Relaxed structures from a DFT study of these cases:
- an In vacancy with added H near the interface of amorphous HfO2 on amorphous In2O3
- an In vacancy near the interface of amorphous HfO2 on amorphous In2O3

They can include metastable forms and reference structures, such as a clean host or a free molecule. Learned potentials proposed many of the starting structures, and made any amorphous part.

A periodic cell (Hf40In51O158, charge +2, net moment 1 μB), relaxed in r2SCAN:
249
Lattice="11 0 0 0 11 0 0 0 26.2338" pbc="T T T"
O 10.865 9.468 0.017
Hf 7.71 8.117 0.231
Hf 5.524 5.49 0.3
O 9.514 7.166 0.332
O 5.816 9.477 0.271
O 1.057 0.782 0.533
O 10.928 4.533 0.476
In 9.773 0.182 0.627
In 1.803 5.607 0.551
O 3.83 6.437 0.583
O 7.711 0.838 0.721
O 2.681 3.628 0.977
In 0.724 2.778 1.236
O 2.688 9.58 1.177
In 5.738 0.344 1.396
In 4.334 8.3 1.399
O 3.788 1.251 1.596
O 6.421 7.209 1.625
O 8.62 9.352 1.703
O 9.871 1.936 1.872
In 10.66 8.397 1.911
In 7.925 2.902 2.014
O 5.585 4.605 2.075
O 1.508 7.295 2.091
In 2.117 0.172 2.445
O 6.119 2.024 2.629
In 4.205 3.077 2.688
O 1.116 5.142 2.837
O 8.271 4.822 2.853
O 0.2 10.233 3.068
O 1.369 2.059 3.182
O 5.61 10.225 3.282
In 6.53 5.96 3.396
O 4.26 7.609 3.421
In 7.465 9.247 3.401
In 10.13 5.392 3.502
O 10.12 7.504 3.754
In 10.289 1.508 3.91
In 2.465 6.546 3.878
O 8.26 2.147 4.107
O 3.538 4.568 4.147
O 7.239 7.566 4.484
O 2.669 10.661 4.504
In 6.351 1.044 4.586
O 10.515 3.548 4.607
In 1.629 3.683 4.571
O 4.363 2.083 4.663
In 4.24 9.182 4.867
O 7.91 10.552 4.942
In 0.797 9.69 5.052
O 2.25 8.144 5.329
O 6.425 5.048 5.366
In 8.294 3.652 5.56
O 9.262 5.524 5.6
O 1.397 5.629 5.596
In 9.069 7.561 5.636
O 10.668 0.542 5.689
In 4.788 3.781 5.865
In 3.195 0.964 6.146
O 5.079 10.815 6.227
O 6.675 2.455 6.255
O 1.801 2.579 6.317
O 10.416 8.983 6.498
O 4.641 8.039 6.63
In 8.953 10.558 6.719
In 10.841 4.982 6.916
In 6.107 6.477 6.969
In 2.665 6.802 7.041
O 7.675 8.046 7.109
O 4.236 5.301 7.257
O 9.654 3.215 7.369
In 0.334 1.682 7.496
O 4.166 2.419 7.549
O 1.854 10.956 7.62
In 5.973 1.349 7.864
In 5.629 9.352 8.042
O 10.174 6.558 8.138
O 7.369 10.724 8.145
O 1.585 5.019 8.184
O 10.091 0.271 8.412
O 7.395 5.272 8.532
O 1.75 7.738 8.643
In 0.457 9.373 8.55
In 3.091 3.762 8.714
In 8.398 7.313 8.955
O 5.977 7.461 8.956
O 4.698 0.015 9.09
In 8.546 3.6 9.216
O 1.476 2.287 9.345
O 6.702 2.464 9.477
In 2.672 0.469 9.592
O 9.639 8.998 9.629
In 0.616 6.094 9.666
In 8.643 0.047 10.009
O 10.184 4.545 10.113
In 6.032 5.649 10.123
O 4.307 4.485 10.252
O 1.462 10.017 10.425
O 9.187 2.069 10.696
In 5.511 1.448 10.886
O 8.009 7.328 11.007
O 6.707 10.692 10.979
In 0.208 2.925 11.053
O 4.713 7.392 11.181
O 3.517 1.471 11.265
O 3.417 7.065 11.281
O 1.527 4.686 11.434
O 0.504 7.195 11.432
In 9.737 8.37 11.697
O 7.058 4.812 11.777
In 1.984 8.68 11.89
O 9.035 10.329 12.015
In 3.459 4.996 12.109
O 6.76 1.406 12.538
In 8.166 3.053 12.488
O 0.824 1.616 12.72
O 10.142 3.785 12.903
In 0.07 5.598 12.866
In 7.39 6.648 12.884
In 7.143 10.307 13.137
In 2.884 2.144 13.168
O 4.476 3.492 13.171
O 6.143 8.469 13.234
O 0.319 9.131 13.275
O 9.441 7.011 13.389
O 3.288 8.956 13.471
In 10.312 10.959 13.505
O 9.21 1.673 13.997
O 3.871 5.973 14
O 1.631 3.87 14.139
O 7.19 3.535 14.343
O 3.638 0.859 14.573
Hf 0.084 2.654 14.587
O 6.362 6.171 14.638
O 8.868 9.441 14.611
O 0.688 6.349 14.715
Hf 4.692 7.967 14.667
In 2.242 10.273 14.757
Hf 5.365 4.262 14.868
O 6.88 0.294 15.099
O 0.544 0.526 15.142
Hf 10.416 8.013 15.128
Hf 2.378 5.471 15.491
Hf 7.935 2.138 15.65
O 9.688 3.616 15.686
O 1.223 8.727 15.702
O 3.568 3.828 15.918
O 6.294 8.469 15.884
O 3.886 9.642 16.053
Hf 4.919 0.539 16.2
O 9.104 6.476 16.21
O 3.416 7.091 16.243
O 5.882 2.508 16.305
Hf 8.069 9.992 16.474
O 9.167 0.745 16.565
O 0.908 2.45 16.577
Hf 7.107 6.803 16.585
O 5.728 5.24 16.772
O 9.999 9.192 16.87
Hf 9.375 4.7 17.307
Hf 2.348 8.466 17.349
Hf 0.133 0.759 17.379
O 1.747 5.04 17.356
O 8.065 3.157 17.512
O 6.275 10.701 17.485
O 3.642 1.103 17.605
Hf 2.574 3.097 17.651
O 7.825 8.31 17.834
O 1.502 10.341 17.855
Hf 6.265 3.879 18.067
O 0.705 7.45 18.122
O 7.656 5.549 18.31
O 4.402 3.364 18.571
O 10.62 4.425 18.784
Hf 9.957 8.567 18.841
O 8.51 10.33 18.803
O 1.508 1.637 18.931
O 10.096 1.519 19.025
Hf 6.588 9.631 19.131
O 3.192 8.996 19.174
Hf 2.925 0.101 19.363
Hf 1.216 5.801 19.364
O 5.833 7.789 19.382
O 2.132 3.861 19.633
O 3.158 6.235 19.578
O 9.073 7.149 19.924
O 4.965 10.674 19.908
Hf 0.24 2.893 20.124
O 6.121 4.418 20.124
Hf 7.145 6.36 20.252
O 10.511 9.864 20.27
Hf 8.96 0.547 20.413
Hf 4.084 3.616 20.536
Hf 4.028 7.637 20.526
O 7.209 1.749 20.584
O 0.51 7.393 20.644
O 3.664 1.65 20.791
O 7.199 10.184 21.054
O 0.29 4.871 21.189
O 1.943 10.691 21.203
O 9.595 2.434 21.335
O 8.438 5.083 21.307
Hf 5.631 0.724 21.532
O 5.476 6.623 21.542
Hf 7.454 3.436 21.832
Hf 9.915 6.482 21.846
Hf 0.853 9.054 21.75
O 1.099 2.421 21.987
O 3.205 4.685 21.995
O 7.81 7.537 22.015
O 2.791 8.014 22.073
O 5.378 2.793 22.164
O 9.327 0.073 22.373
O 10.018 8.473 22.661
O 4.263 10.872 22.731
Hf 2.486 1.014 22.806
Hf 8.054 9.51 22.886
Hf 1.33 4.396 23.016
O 6.47 4.735 23.208
O 0.661 6.407 23.214
Hf 10.248 1.724 23.272
Hf 6.495 6.758 23.403
O 6.791 0.271 23.508
O 8.241 2.739 23.511
Hf 4.456 4.342 23.618
O 6.163 8.785 23.655
O 0.829 0.519 23.801
O 3.008 2.767 23.812
O 9.225 6.227 23.928
O 1.158 8.963 23.853
O 10.796 3.58 24.039
O 4.581 6.374 24.045
Hf 2.626 7.254 24.034
O 2.496 5.171 24.525
Hf 5.032 10.264 24.537
Hf 10.466 7.815 24.709
O 8.578 8.971 24.814
O 3.146 0.376 24.88
O 9.374 1.07 25.013
O 3.523 8.862 24.959
Hf 7.44 1.715 25.079
In 9.392 4.651 25.296
O 6.91 6.521 25.442
O 4.969 3.852 25.525
Hf 1.776 10.048 25.547
O 5.487 1.101 25.566
O 1.258 7.288 25.64
In 3.57 2.201 25.864
O 7.839 3.532 26.157

A periodic cell (Hf40In51O158, charge +2, net moment 1 μB), relaxed in r2SCAN:
249
Lattice="11 0 0 0 11 0 0 0 26.2338" pbc="T T T"
O 10.851 9.457 0.025
Hf 7.702 8.096 0.238
Hf 5.581 5.444 0.325
O 9.508 7.131 0.3
O 5.822 9.451 0.273
O 10.947 4.504 0.479
In 1.825 5.559 0.501
O 1.044 0.777 0.566
O 3.866 6.378 0.55
In 9.773 0.181 0.652
O 7.715 0.83 0.737
O 2.689 3.603 1.003
O 2.667 9.569 1.185
In 0.724 2.776 1.31
In 4.31 8.267 1.321
In 5.747 0.323 1.42
O 3.793 1.234 1.631
O 6.455 7.137 1.611
O 8.627 9.317 1.716
O 9.867 1.913 1.941
In 10.681 8.354 1.9
In 7.929 2.892 2.06
O 5.625 4.555 2.103
O 1.486 7.163 2.055
In 2.106 0.158 2.47
O 6.143 1.981 2.676
In 4.232 3.05 2.735
O 8.33 4.825 2.815
O 1.124 5.037 2.893
O 0.217 10.171 3.089
O 1.361 2.035 3.238
O 4.25 7.603 3.334
O 5.641 10.211 3.286
In 6.595 5.923 3.397
In 7.494 9.261 3.432
In 10.159 5.315 3.579
O 10.14 7.427 3.71
In 2.487 6.506 3.846
In 10.273 1.491 3.991
O 8.264 2.189 4.19
O 3.575 4.571 4.186
O 7.254 7.552 4.488
O 2.673 10.684 4.529
In 1.669 3.653 4.632
In 6.385 1.048 4.657
O 4.385 2.106 4.713
O 10.538 3.509 4.727
In 4.241 9.18 4.766
O 7.956 10.539 4.994
In 0.827 9.688 5.089
O 2.284 8.127 5.253
O 6.518 5.029 5.381
O 1.438 5.616 5.638
In 9.133 7.558 5.555
In 8.361 3.621 5.737
O 9.347 5.527 5.723
O 10.668 0.509 5.756
In 4.861 3.801 5.913
O 5.1 10.793 6.14
In 3.217 0.968 6.192
O 6.694 2.441 6.343
O 1.806 2.586 6.396
O 4.707 8.001 6.489
O 10.476 8.917 6.509
In 8.964 10.437 6.82
In 6.237 6.538 6.921
In 10.949 4.94 7.019
In 2.766 6.814 6.978
O 7.85 8.051 7.098
O 4.354 5.354 7.314
O 9.683 3.278 7.549
In 0.321 1.671 7.568
O 4.214 2.432 7.555
O 1.882 0.019 7.679
In 5.563 9.449 7.861
In 5.991 1.386 8.004
O 1.712 5.042 8.235
O 7.378 10.711 8.232
O 10.071 0.256 8.489
O 10.22 6.237 8.529
O 1.752 7.82 8.459
O 7.264 5.452 8.637
In 0.543 9.494 8.624
In 3.15 3.727 8.753
O 6.036 7.75 8.883
In 8.418 7.365 9.023
O 4.708 10.975 8.965
O 1.556 2.305 9.371
O 7.062 2.28 9.498
In 8.508 3.902 9.465
O 9.846 8.822 9.622
In 2.856 0.547 9.678
In 1.075 6.226 9.796
In 8.469 0.463 10.015
In 5.548 6.133 9.987
O 4.562 4.23 10.209
O 10.307 4.785 10.25
O 3.31 6.724 10.527
O 1.685 10.031 10.46
O 9.508 2.169 10.699
In 0.408 2.997 11.057
O 8.088 7.312 11.064
O 3.746 1.65 11.233
In 5.654 2.628 11.195
O 7.411 4.223 11.421
In 2.628 8.47 11.401
O 0.725 7.269 11.538
O 1.731 4.625 11.562
In 9.843 8.319 11.694
O 5.006 9.45 11.657
O 8.955 10.326 11.827
O 7.014 1.151 11.93
O 5.543 6.33 12.029
In 3.704 5.272 12.082
In 8.425 2.766 12.516
In 7.542 6.061 12.624
O 0.903 1.566 12.685
O 10.29 3.752 12.942
In 0.203 5.614 12.866
O 5.523 9.255 12.857
O 4.61 3.518 13.04
In 2.95 2.196 13.104
In 10.459 0.02 13.192
In 7.299 10.485 13.208
O 9.492 6.859 13.341
O 2.989 8.72 13.414
O 0.102 9.117 13.371
O 9.257 1.507 14.007
O 7.093 3.109 14.178
O 1.698 3.754 14.199
O 3.912 5.875 14.197
O 3.603 0.787 14.479
O 6.835 5.643 14.546
Hf 0.121 2.602 14.618
O 8.669 9.318 14.607
In 2.111 10.231 14.581
Hf 4.287 7.909 14.733
O 0.724 6.293 14.787
Hf 5.442 4.134 14.852
O 6.848 0.306 15.097
O 0.525 0.528 15.115
Hf 10.368 7.976 15.073
O 6.137 8.142 15.239
Hf 2.371 5.335 15.534
Hf 7.938 2.101 15.701
O 9.627 3.525 15.676
O 1.137 8.782 15.723
O 3.582 3.687 15.935
O 3.767 9.613 15.999
Hf 4.841 0.526 16.15
O 9.129 6.419 16.199
O 5.878 2.495 16.321
Hf 7.087 6.72 16.322
O 3.277 7.065 16.319
Hf 8.058 9.961 16.447
O 9.16 0.69 16.606
O 0.874 2.453 16.613
O 5.653 5.26 16.689
O 9.865 9 16.9
Hf 9.345 4.694 17.292
Hf 0.099 0.764 17.394
O 1.789 4.963 17.412
Hf 2.266 8.507 17.35
O 6.211 10.704 17.412
O 8.015 3.16 17.53
O 7.339 8.343 17.516
O 3.55 1.016 17.57
Hf 2.58 3.026 17.678
Hf 6.221 3.922 18.035
O 1.285 10.253 18.031
O 0.749 7.378 18.112
O 7.607 5.572 18.23
O 4.404 3.291 18.588
O 10.601 4.418 18.773
O 8.508 10.172 18.813
Hf 10.149 8.583 18.924
O 10.053 1.499 19.025
O 1.481 1.607 18.953
Hf 6.54 9.623 19.067
O 3.188 8.985 19.169
Hf 2.891 0.08 19.416
Hf 1.235 5.752 19.359
O 5.812 7.825 19.476
O 3.173 6.175 19.629
O 2.12 3.816 19.661
O 9.01 7.245 19.821
O 4.947 10.707 19.877
Hf 0.206 2.881 20.126
O 6.111 4.43 20.088
Hf 7.13 6.369 20.2
Hf 8.928 0.503 20.421
O 10.509 9.925 20.37
Hf 4.078 3.619 20.545
Hf 4.016 7.615 20.545
O 7.197 1.747 20.589
O 0.445 7.451 20.586
O 3.635 1.644 20.81
O 7.168 10.189 21.04
O 0.275 4.889 21.172
O 1.949 10.675 21.24
O 9.573 2.426 21.333
O 8.435 5.1 21.26
Hf 5.616 0.723 21.516
O 5.46 6.571 21.535
Hf 7.453 3.442 21.819
Hf 9.882 6.506 21.837
Hf 0.852 9.059 21.802
O 1.073 2.426 21.997
O 3.181 4.663 22.011
O 7.806 7.526 21.997
O 5.368 2.804 22.142
O 2.767 8.014 22.078
O 9.271 0.092 22.396
O 10 8.482 22.671
O 4.256 10.882 22.741
Hf 2.478 1.029 22.828
Hf 8.019 9.512 22.887
Hf 1.302 4.407 23.005
O 6.469 4.724 23.21
O 0.661 6.436 23.17
Hf 10.227 1.733 23.28
Hf 6.472 6.75 23.378
O 6.775 0.259 23.537
O 8.212 2.721 23.503
Hf 4.448 4.337 23.622
O 6.132 8.778 23.629
O 0.811 0.523 23.805
O 3.01 2.759 23.834
O 9.238 6.217 23.908
O 1.153 8.972 23.877
O 10.762 3.603 24.026
O 4.552 6.371 24.002
Hf 2.618 7.253 24.041
O 2.468 5.166 24.526
Hf 5.03 10.267 24.54
Hf 10.448 7.817 24.708
O 8.555 8.96 24.811
O 3.138 0.371 24.896
O 9.376 1.097 25.041
O 3.518 8.849 24.988
Hf 7.436 1.722 25.098
In 9.391 4.676 25.333
O 6.897 6.516 25.415
O 4.973 3.836 25.522
O 5.485 1.087 25.596
O 1.243 7.269 25.633
Hf 1.766 10.052 25.574
In 3.575 2.19 25.891
O 7.825 3.546 26.181

A periodic cell (Hf40In51O158, charge +2, net moment 1 μB), relaxed in r2SCAN:
249
Lattice="11 0 0 0 11 0 0 0 26.2338" pbc="T T T"
O 10.875 9.491 0.028
Hf 7.694 8.191 0.196
O 5.88 9.511 0.184
Hf 5.488 5.585 0.298
O 9.512 7.156 0.258
O 10.967 4.578 0.524
In 9.783 0.215 0.607
O 1.069 0.793 0.552
In 1.83 5.677 0.602
O 7.726 0.88 0.709
O 3.841 6.568 0.667
O 2.7 3.68 0.985
O 2.754 9.594 1.2
In 5.75 0.38 1.349
In 0.755 2.801 1.262
O 3.798 1.289 1.583
In 4.452 8.404 1.61
O 6.451 7.29 1.661
O 8.652 9.356 1.667
O 9.888 1.957 1.871
In 10.666 8.4 1.916
In 7.946 2.948 2.026
O 5.602 4.637 2.046
O 1.526 7.317 2.152
In 2.153 0.169 2.478
O 6.138 2.03 2.622
In 4.215 3.119 2.671
O 8.292 4.878 2.821
O 1.163 5.143 2.883
O 5.503 10.032 3.019
O 0.237 10.192 3.089
O 1.399 2.046 3.192
In 7.403 9.196 3.303
In 6.517 5.957 3.415
In 10.165 5.317 3.526
O 4.348 7.532 3.583
O 10.096 7.425 3.696
In 10.287 1.488 3.899
In 2.503 6.522 3.931
O 8.28 2.218 4.124
O 3.572 4.587 4.159
In 6.374 1.095 4.547
O 7.211 7.583 4.497
O 2.686 10.606 4.508
O 4.339 2.133 4.614
O 10.567 3.499 4.601
In 1.678 3.664 4.601
O 7.915 10.575 4.748
In 4.296 9.124 5.042
In 0.845 9.649 5.088
O 6.501 5.011 5.361
O 2.316 8.11 5.385
In 9.056 7.467 5.537
O 10.646 0.474 5.655
In 8.347 3.634 5.681
O 9.412 5.46 5.729
O 1.45 5.582 5.683
In 4.861 3.743 5.865
O 5.103 10.909 5.971
In 3.19 0.965 6.088
O 6.701 2.417 6.275
O 1.793 2.563 6.363
O 10.394 8.866 6.451
In 8.931 10.453 6.563
O 4.709 8.062 6.882
In 6.125 6.407 7.005
In 10.984 4.848 7.061
In 2.762 6.769 7.076
O 7.802 7.725 7.148
O 4.305 5.236 7.243
O 9.726 3.097 7.413
In 0.309 1.559 7.481
O 4.241 2.317 7.534
O 1.806 10.9 7.537
In 5.977 1.081 7.713
O 7.33 10.444 7.879
O 10.03 0.09 8.347
O 1.761 4.986 8.283
O 7.428 4.957 8.476
O 1.68 7.755 8.524
O 10.352 6.183 8.557
In 0.314 9.292 8.569
In 3.179 3.614 8.726
In 5.781 9.09 8.653
O 4.576 10.833 8.942
In 8.473 6.987 8.954
O 6.122 7.115 9.082
O 1.509 2.196 9.325
In 8.521 3.346 9.322
In 2.589 0.327 9.527
O 7.003 1.734 9.459
O 9.515 8.775 9.68
In 1.142 6.14 9.88
In 8.51 10.83 9.864
O 10.221 4.452 10.001
In 6.138 5.293 10.162
O 4.319 4.375 10.299
O 1.314 9.963 10.412
O 6.667 9.902 10.486
In 5.562 0.684 10.745
O 9.424 1.819 10.705
In 0.285 2.877 11.001
O 8.24 6.726 11.058
O 2.965 6.981 11.054
O 3.607 1.211 11.175
O 7.496 4.066 11.286
O 1.561 4.559 11.5
O 0.289 7.106 11.495
O 6.898 6.648 11.72
In 9.567 8.258 11.813
In 1.872 8.563 11.843
O 8.899 10.264 12.012
In 3.495 5.287 12.058
In 8.11 2.4 12.335
O 6.559 1.036 12.489
O 0.919 1.771 12.757
In 3.043 2.15 12.927
O 9.92 3.943 12.938
In 0.223 5.569 12.984
O 4.385 3.702 13.14
In 8.051 5.332 13.063
O 0.189 9.084 13.273
In 7.147 10.212 13.284
O 5.775 8.727 13.353
O 3.069 9.085 13.446
O 9.445 6.899 13.509
In 10.267 10.91 13.486
O 9.224 1.634 13.978
O 7.18 3.434 14.132
O 3.906 6.115 14.108
O 1.455 4.112 14.236
O 3.628 0.995 14.537
Hf 0.076 2.724 14.572
O 6.674 5.893 14.567
Hf 4.37 8.122 14.672
O 8.827 9.484 14.65
In 2.174 10.464 14.731
Hf 5.354 4.276 14.848
O 0.776 6.541 14.789
O 0.468 0.616 15.124
O 6.898 0.382 15.159
Hf 10.404 8.039 15.166
O 6.232 8.46 15.517
Hf 7.923 2.203 15.639
Hf 2.385 5.542 15.559
O 9.617 3.631 15.691
O 1.146 8.956 15.747
O 3.531 3.867 15.912
O 3.812 9.77 16.041
Hf 4.889 0.646 16.178
O 5.858 2.628 16.223
O 9.126 6.482 16.24
O 3.327 7.219 16.334
Hf 7.093 6.799 16.392
Hf 8.052 10.075 16.517
O 9.158 0.814 16.601
O 0.891 2.536 16.558
O 5.627 5.362 16.726
O 9.867 9.078 16.951
Hf 9.333 4.745 17.331
Hf 0.099 0.887 17.41
O 1.755 5.093 17.408
Hf 2.293 8.619 17.369
O 7.981 3.224 17.507
O 6.228 10.823 17.48
O 3.578 1.154 17.579
O 7.37 8.413 17.603
Hf 2.559 3.155 17.661
Hf 6.209 4.013 18.043
O 1.332 10.398 18.013
O 0.761 7.498 18.12
O 7.602 5.645 18.247
O 4.386 3.408 18.571
O 10.602 4.506 18.793
O 8.509 10.279 18.808
O 1.478 1.736 18.936
O 10.052 1.613 19.027
Hf 10.149 8.664 18.959
Hf 6.534 9.714 19.116
O 3.188 9.086 19.19
Hf 2.902 0.193 19.412
Hf 1.236 5.862 19.373
O 5.8 7.911 19.504
O 3.171 6.279 19.637
O 2.121 3.931 19.654
O 9.012 7.316 19.83
O 4.943 10.795 19.903
Hf 0.217 2.984 20.145
O 6.095 4.524 20.09
Hf 7.118 6.459 20.23
Hf 8.93 0.606 20.419
O 10.517 10.026 20.371
Hf 4.069 3.715 20.544
O 7.197 1.836 20.577
O 0.449 7.548 20.599
Hf 4.012 7.708 20.572
O 3.628 1.746 20.804
O 7.181 10.276 21.04
O 0.284 4.985 21.185
O 1.955 10.767 21.226
O 9.576 2.521 21.33
O 8.433 5.179 21.254
Hf 5.622 0.814 21.54
O 5.452 6.659 21.577
Hf 7.457 3.52 21.817
Hf 9.88 6.586 21.846
Hf 0.859 9.16 21.823
O 1.082 2.53 22.002
O 3.186 4.756 22.02
O 7.809 7.606 21.986
O 5.369 2.886 22.141
O 2.754 8.082 22.098
O 9.271 0.182 22.381
O 10.005 8.566 22.666
O 4.253 10.957 22.729
Hf 2.478 1.102 22.829
Hf 8.03 9.598 22.881
Hf 1.302 4.489 23.037
O 6.479 4.793 23.208
O 0.631 6.503 23.215
Hf 10.23 1.821 23.275
Hf 6.519 6.808 23.404
O 6.776 0.327 23.502
O 8.21 2.778 23.481
Hf 4.457 4.411 23.626
O 6.156 8.838 23.615
O 0.797 0.587 23.747
O 3.014 2.836 23.833
O 9.185 6.303 23.887
O 1.155 9.034 23.892
O 10.757 3.689 24.052
O 4.599 6.428 24.099
Hf 2.633 7.319 24.067
O 2.484 5.244 24.539
Hf 5.037 10.314 24.529
Hf 10.465 7.888 24.707
O 8.583 9.048 24.803
O 3.125 0.428 24.887
O 3.533 8.926 24.93
O 9.382 1.145 25.012
Hf 7.452 1.797 25.087
In 9.408 4.815 25.385
O 4.969 3.928 25.531
O 6.911 6.571 25.451
O 5.489 1.169 25.55
Hf 1.817 10.066 25.617
O 1.27 7.348 25.66
In 3.582 2.253 25.868
O 7.885 3.582 26.159

A periodic cell (Hf40In51O158, charge +3), relaxed in r2SCAN:
249
Lattice="11 0 0 0 11 0 0 0 26.2338" pbc="T T T"
O 10.914 9.47 0.075
O 0.072 4.51 0.163
Hf 5.289 5.508 0.188
Hf 7.739 8.243 0.319
O 5.858 9.484 0.265
O 9.523 7.23 0.39
O 1.13 0.783 0.543
In 9.809 0.219 0.571
O 7.721 0.881 0.657
O 3.766 6.589 0.793
In 1.66 5.746 0.912
O 2.772 3.69 0.991
In 0.757 2.877 1.305
O 2.835 9.585 1.284
In 5.771 0.378 1.377
O 3.807 1.26 1.582
In 4.513 8.387 1.679
O 8.691 9.513 1.721
O 9.926 1.948 1.81
In 7.98 2.889 1.95
O 5.603 4.783 2.015
O 6.643 7.58 2.041
In 10.618 8.469 2.059
In 2.184 0.169 2.509
O 1.224 7.214 2.475
O 6.109 2.135 2.557
In 4.219 3.189 2.608
O 0.819 4.611 2.659
O 8.331 4.703 3.09
O 0.255 10.225 3.213
O 5.726 10.21 3.214
O 1.365 1.944 3.273
In 6.65 5.971 3.422
In 7.559 9.049 3.476
In 10.22 5.533 3.667
O 4.254 7.714 3.682
O 9.556 7.625 3.781
In 10.308 1.414 3.86
O 8.268 1.93 3.966
In 2.453 6.666 4.072
O 3.413 4.689 4.166
In 6.356 0.996 4.472
O 4.289 2.194 4.541
In 1.529 3.68 4.485
O 2.721 10.585 4.564
O 10.397 3.428 4.761
O 6.998 7.553 4.929
O 7.881 10.402 5.011
O 0.89 5.695 5.183
In 4.359 9.221 5.152
In 0.878 9.705 5.207
In 8.277 3.615 5.288
O 6.392 4.965 5.271
O 10.717 0.542 5.713
O 9.109 5.539 5.722
O 2.333 8.128 5.69
In 4.74 3.831 5.777
In 8.97 7.573 5.92
In 3.181 1.072 6.028
O 5.093 0.015 6.052
O 6.741 2.421 6.141
O 1.828 2.763 6.395
O 10.374 8.991 6.57
In 6.141 6.554 6.726
In 8.985 10.677 6.683
In 10.807 4.945 6.846
O 4.775 8.233 7.093
O 4.356 5.426 7.211
O 9.754 3.137 7.408
In 2.946 7.053 7.446
O 1.895 0.018 7.544
In 0.346 1.667 7.464
O 4.22 2.481 7.453
In 5.958 1.278 7.682
O 7.495 7.912 7.664
O 1.647 5.221 8.002
O 10.207 6.554 8.108
O 7.431 10.801 8.133
O 10.15 0.2 8.435
In 2.886 3.674 8.481
O 7.413 5.184 8.518
In 0.371 9.36 8.605
In 5.948 9.233 8.758
O 1.733 7.817 8.909
O 4.704 0.013 9.003
In 8.631 3.442 9.132
In 8.514 6.945 9.219
O 1.434 2.293 9.33
O 6.584 2.523 9.4
In 2.663 0.469 9.528
In 0.644 6.05 9.668
O 5.387 7.288 9.729
O 9.634 8.873 9.73
In 5.951 4.623 9.831
In 8.684 10.885 9.981
O 4.009 4.34 10.138
O 10.156 4.547 10.059
O 1.391 10.118 10.421
O 9.192 1.973 10.639
In 5.605 1.05 10.735
O 6.713 10.197 10.714
In 0.186 2.93 11.047
O 3.472 7.122 11.052
O 4.924 7.423 11.062
O 3.612 1.31 11.214
O 7.991 7.325 11.17
O 1.484 4.691 11.39
O 0.485 7.141 11.468
O 7.165 4.534 11.56
In 1.999 8.632 11.698
In 9.739 8.352 11.821
In 3.409 5.17 11.987
O 9.054 10.36 12.032
O 6.661 1.398 12.449
In 8.173 2.857 12.435
O 0.888 1.663 12.705
In 7.548 6.18 12.8
O 10.111 3.774 12.867
In 0.132 5.562 12.938
In 2.979 2.15 13
In 7.2 10.483 13.05
O 4.415 3.671 13.092
O 0.394 9.135 13.223
O 3.281 8.998 13.327
O 9.447 6.925 13.448
In 10.384 10.943 13.506
O 6.276 8.631 13.688
O 3.599 6.162 13.887
O 9.246 1.643 13.978
O 1.569 3.978 14.11
O 7.267 3.565 14.307
O 6.246 6.113 14.432
O 3.673 0.877 14.467
Hf 0.117 2.67 14.559
Hf 4.406 7.938 14.592
O 9.03 9.486 14.631
In 2.243 10.312 14.651
Hf 5.383 4.139 14.831
O 0.657 6.357 14.821
O 6.985 0.329 15.05
O 0.598 0.574 15.132
Hf 10.428 8.001 15.187
O 6.464 8.56 15.181
Hf 2.356 5.452 15.483
Hf 7.988 2.151 15.634
O 9.699 3.581 15.703
O 1.213 8.831 15.717
O 3.566 3.814 15.85
O 3.914 9.621 15.946
Hf 4.938 0.573 16.124
O 9.047 6.392 16.132
O 5.892 2.516 16.197
O 3.433 7.109 16.23
Hf 7.101 6.727 16.37
O 0.955 2.524 16.54
Hf 8.132 10.027 16.451
O 9.247 0.74 16.575
O 5.728 5.217 16.651
O 9.841 8.875 16.981
Hf 9.357 4.699 17.315
Hf 0.203 0.847 17.381
O 1.838 5.074 17.384
O 7.136 8.384 17.395
Hf 2.388 8.517 17.356
O 6.315 10.822 17.403
O 3.606 1.091 17.479
O 8.041 3.155 17.519
Hf 2.613 3.121 17.636
O 1.402 10.301 17.954
Hf 6.28 3.942 18.061
O 7.616 5.62 18.217
O 0.844 7.459 18.154
O 4.449 3.331 18.539
O 10.647 4.481 18.755
O 8.515 10.155 18.755
O 1.544 1.675 18.894
O 10.11 1.539 18.979
Hf 10.229 8.617 19.031
O 3.34 9.02 19.097
Hf 6.523 9.664 19.057
Hf 2.973 0.117 19.341
Hf 1.289 5.826 19.394
O 5.845 7.862 19.543
O 2.17 3.884 19.604
O 3.206 6.279 19.676
O 8.982 7.329 19.813
O 5.003 10.806 19.823
Hf 0.256 2.93 20.096
O 6.124 4.495 20.092
Hf 8.929 0.537 20.347
Hf 7.123 6.436 20.31
O 10.525 10.039 20.407
O 7.207 1.796 20.523
Hf 4.112 3.63 20.521
O 0.432 7.569 20.656
Hf 4.041 7.687 20.656
O 3.653 1.671 20.798
O 7.169 10.193 20.996
O 2.1 10.612 21.096
O 0.343 4.968 21.15
O 9.6 2.45 21.264
O 8.492 5.136 21.257
Hf 5.672 0.746 21.523
O 5.469 6.659 21.67
Hf 7.488 3.474 21.786
O 1.139 2.479 21.909
Hf 9.904 6.58 21.886
O 3.224 4.669 21.955
O 7.835 7.539 22.029
Hf 0.862 9.246 21.961
O 5.405 2.822 22.123
O 2.736 8.012 22.171
O 9.148 0.147 22.317
Hf 2.521 1.021 22.709
O 10 8.547 22.747
O 4.284 10.863 22.688
Hf 8.02 9.535 22.893
Hf 1.319 4.418 22.991
O 0.724 0.264 23.2
Hf 10.23 1.69 23.16
O 6.511 4.751 23.194
O 0.507 6.386 23.312
O 8.215 2.713 23.442
O 6.765 0.259 23.477
Hf 4.457 4.34 23.586
Hf 6.633 6.728 23.558
O 6.168 8.761 23.65
O 2.993 2.743 23.79
O 10.743 3.551 23.875
O 9.023 6.28 23.956
O 1.172 8.909 24.006
Hf 2.632 7.242 24.151
O 4.69 6.312 24.265
O 2.554 5.187 24.397
Hf 5.016 10.234 24.52
O 3.001 0.33 24.786
Hf 10.453 7.83 24.814
O 9.402 1.054 24.928
O 8.563 9.014 24.852
Hf 7.43 1.706 25.037
O 3.581 8.834 25.003
In 9.417 4.607 25.198
O 5.444 1.067 25.514
O 4.951 3.788 25.477
O 6.829 6.602 25.69
O 1.298 7.283 25.753
Hf 1.876 9.938 25.756
In 3.5 2.147 25.85
O 7.895 3.498 26.099
